Relaxed structures from a DFT study of the aqueous equilibrium [Co(NH3)5(H2O)]²⁺ + NH3 ⇌ [Co(NH3)6]²⁺ + H2O

They can include metastable forms and fragments. Learned potentials proposed many of the starting structures.

A dissolved species (1 Co, 18 H and 6 N atoms, charge +2, quartet), relaxed in B3LYP-D4 in a continuum of water:
25
pbc="F F F"
Co -0.009 -0.001 0.004
N 0.949 1.447 -1.357
H 1.058 1.09 -2.309
H 1.889 1.691 -1.034
H 0.435 2.327 -1.435
N 1.917 -1.075 0.036
H 2.647 -0.57 0.544
H 2.275 -1.221 -0.911
H 1.854 -2.001 0.465
N 0.568 1.286 1.697
H -0.198 1.423 2.361
H 0.862 2.219 1.398
H 1.348 0.899 2.233
N -0.879 -1.436 1.426
H -0.258 -1.598 2.224
H -1.769 -1.119 1.817
H -1.054 -2.354 1.01
N -1.92 1.079 -0.141
H -2.123 1.353 -1.106
H -1.937 1.94 0.411
H -2.718 0.519 0.171
N -0.65 -1.301 -1.655
H -0.585 -0.838 -2.565
H -0.083 -2.149 -1.725
H -1.62 -1.609 -1.558

A dissolved species (1 Co, 18 H and 6 N atoms, charge +2, quartet), relaxed in B3LYP-D4 in a continuum of water:
25
pbc="F F F"
Co -0.003 -0.005 -0.001
N 0.275 -1.616 -1.476
H -0.335 -2.421 -1.311
H 1.231 -1.978 -1.501
H 0.068 -1.29 -2.424
N -1.164 -1.362 1.29
H -2.014 -0.921 1.651
H -1.463 -2.207 0.798
H -0.636 -1.679 2.107
N 1.156 1.378 -1.27
H 1.805 0.891 -1.893
H 1.724 2.014 -0.705
H 0.571 1.968 -1.865
N -1.885 0.548 -1.005
H -2.331 1.37 -0.592
H -1.74 0.768 -1.994
H -2.578 -0.203 -0.976
N 1.89 -0.557 0.983
H 1.743 -0.977 1.904
H 2.432 -1.236 0.443
H 2.502 0.25 1.131
N -0.277 1.606 1.475
H -0.175 1.256 2.43
H 0.404 2.362 1.372
H -1.202 2.041 1.427

A dissolved species (1 Co, 18 H and 6 N atoms, charge +2, quartet), relaxed in B3LYP-D4 in a continuum of water:
25
pbc="F F F"
Co 0.004 -0.002 0.006
N 1.739 -1.241 0.549
H 2.405 -1.308 -0.224
H 1.485 -2.201 0.794
H 2.261 -0.866 1.345
N 1.379 1.504 -0.828
H 0.914 2.393 -1.027
H 2.153 1.718 -0.194
H 1.804 1.2 -1.708
N -1.328 -1.51 0.903
H -2.263 -1.141 1.093
H -0.971 -1.862 1.794
H -1.46 -2.327 0.301
N -0.183 -1.052 -1.924
H 0.171 -0.505 -2.712
H -1.161 -1.263 -2.137
H 0.315 -1.946 -1.945
N -1.683 1.264 -0.636
H -1.606 1.512 -1.625
H -2.591 0.808 -0.524
H -1.737 2.147 -0.122
N 0.083 1.033 1.947
H -0.853 1.175 2.334
H 0.513 1.959 1.889
H 0.608 0.512 2.653

A dissolved species (1 Co, 18 H and 6 N atoms, charge +2, quartet), relaxed in B3LYP-D4 in a continuum of water:
25
pbc="F F F"
Co 0.005 -0.006 0.007
N -0.709 -1.673 1.253
H -1.73 -1.674 1.323
H -0.356 -1.629 2.212
H -0.447 -2.593 0.889
N 1.611 0.383 1.461
H 2.415 0.843 1.027
H 1.315 0.989 2.229
H 1.968 -0.475 1.888
N 0.618 1.714 -1.228
H 1.126 2.426 -0.698
H 1.221 1.452 -2.011
H -0.194 2.184 -1.636
N 1.333 -1.36 -1.115
H 1.097 -2.343 -0.962
H 1.286 -1.205 -2.125
H 2.318 -1.259 -0.855
N -1.295 1.378 1.128
H -0.889 2.316 1.18
H -2.219 1.49 0.704
H -1.455 1.08 2.094
N -1.552 -0.451 -1.489
H -2.448 -0.001 -1.285
H -1.743 -1.452 -1.568
H -1.279 -0.135 -2.422

A dissolved species (1 Co, 18 H and 6 N atoms, charge +2, doublet), relaxed in B3LYP-D4 in a continuum of water:
25
pbc="F F F"
Co -0.002 0 -0.001
N 1.488 1.366 0.08
H 1.663 1.796 -0.832
H 1.284 2.134 0.725
H 2.383 0.97 0.38
N -1.484 -1.366 -0.149
H -1.831 -1.452 -1.108
H -1.197 -2.308 0.132
H -2.294 -1.13 0.43
N -1.018 0.986 1.86
H -0.35 1.151 2.617
H -1.441 1.893 1.649
H -1.763 0.409 2.258
N 1.075 -0.98 -1.828
H 0.722 -1.915 -2.045
H 0.979 -0.433 -2.687
H 2.079 -1.084 -1.668
N 1.001 -1.227 1.253
H 1.458 -2 0.763
H 0.381 -1.652 1.947
H 1.735 -0.752 1.786
N -1.058 1.223 -1.214
H -1.001 0.945 -2.197
H -0.752 2.198 -1.174
H -2.054 1.231 -0.975

A dissolved species (1 Co, 18 H and 6 N atoms, charge +2, doublet), relaxed in B3LYP-D4 in a continuum of water:
25
pbc="F F F"
Co 0.003 -0.003 0.002
N -0.484 0.467 1.906
H -0.693 -0.366 2.464
H 0.27 0.958 2.393
H -1.31 1.067 1.978
N 1.208 -1.466 0.703
H 0.705 -2.34 0.882
H 1.966 -1.7 0.056
H 1.661 -1.21 1.584
N -1.159 1.501 -0.689
H -1.19 2.298 -0.047
H -0.829 1.875 -1.583
H -2.13 1.216 -0.839
N 1.794 1.495 0.057
H 1.983 1.906 -0.861
H 1.622 2.279 0.69
H 2.671 1.066 0.363
N 0.466 -0.537 -1.891
H 1.361 -0.15 -2.202
H 0.539 -1.553 -1.999
H -0.231 -0.232 -2.576
N -1.825 -1.461 -0.085
H -1.573 -2.432 0.113
H -2.27 -1.464 -1.005
H -2.556 -1.214 0.586

A dissolved species (1 Co, 18 H and 6 N atoms, charge +2, doublet), relaxed in B3LYP-D4 in a continuum of water:
25
pbc="F F F"
Co 0 -0.001 0
N -1.782 0.887 -0.347
H -1.897 1.229 -1.305
H -1.932 1.696 0.261
H -2.566 0.251 -0.177
N 0.434 0.06 -1.973
H 0.134 0.935 -2.411
H 1.436 -0.021 -2.168
H -0.021 -0.694 -2.494
N 1.777 -0.897 0.358
H 1.796 -1.426 1.234
H 2.546 -0.225 0.413
H 2.029 -1.563 -0.377
N 1.001 2.1 0.248
H 0.319 2.859 0.316
H 1.61 2.334 -0.539
H 1.582 2.164 1.087
N -0.984 -2.103 -0.259
H -0.3 -2.828 -0.489
H -1.683 -2.123 -1.005
H -1.461 -2.418 0.589
N -0.444 -0.048 1.971
H -0.078 0.767 2.471
H -0.063 -0.87 2.447
H -1.452 -0.064 2.151

A dissolved species with 12 outer waters (1 Co, 42 H, 6 N and 12 O atoms, charge +2, quartet), relaxed in B3LYP-D4 in a continuum of water:
61
pbc="F F F"
Co -0.993 0.766 0.557
N -1.429 -1.051 -0.611
H -1.569 -1.883 -0.035
H -0.649 -1.261 -1.24
H -2.262 -0.957 -1.195
N -1.908 -0.204 2.313
H -1.95 0.397 3.139
H -2.862 -0.526 2.138
H -1.36 -1.03 2.57
N -0.122 1.704 -1.224
H 0.767 1.279 -1.491
H 0.068 2.699 -1.096
H -0.752 1.612 -2.025
N -2.945 1.581 -0.091
H -3.068 2.575 0.117
H -3.02 1.48 -1.108
H -3.748 1.097 0.317
N 0.962 -0.053 1.133
H 0.887 -0.731 1.894
H 1.391 -0.549 0.351
H 1.635 0.663 1.412
N -0.552 2.566 1.754
H -0.079 2.338 2.631
H 0.06 3.217 1.25
H -1.394 3.087 2.007
O 3.184 0.55 -1.702
H 2.897 1.112 -2.461
H 2.587 -0.233 -1.72
O -0.107 -2.741 2.523
H 0.401 -3.004 1.723
H 0.246 -3.288 3.261
O 1.514 4.212 0.043
H 2.159 3.481 0.232
H 1.86 4.987 0.51
O 3.158 2.108 0.509
H 3.177 1.522 -0.294
H 4.082 2.348 0.672
O 1.616 4.569 -2.674
H 0.733 4.851 -2.956
H 1.553 4.471 -1.69
O 1.049 -3.478 0.071
H 0.234 -3.956 -0.239
H 1.737 -4.156 0.142
O 2.365 2.179 -3.787
H 2.056 3.035 -3.397
H 1.572 1.788 -4.185
O 1.432 -1.61 -1.906
H 1.641 -2.083 -2.725
H 1.371 -2.312 -1.213
O -2.519 -3.677 1.631
H -1.692 -3.3 2.027
H -3.115 -2.921 1.522
O 0.861 -4.295 4.618
H 1.325 -3.78 5.298
H 0.15 -4.746 5.1
O -1.309 -4.628 -0.638
H -1.673 -4.196 -1.426
H -1.848 -4.283 0.117
O -2.484 1.068 -3.153
H -2.432 0.123 -3.364
H -2.889 1.468 -3.938
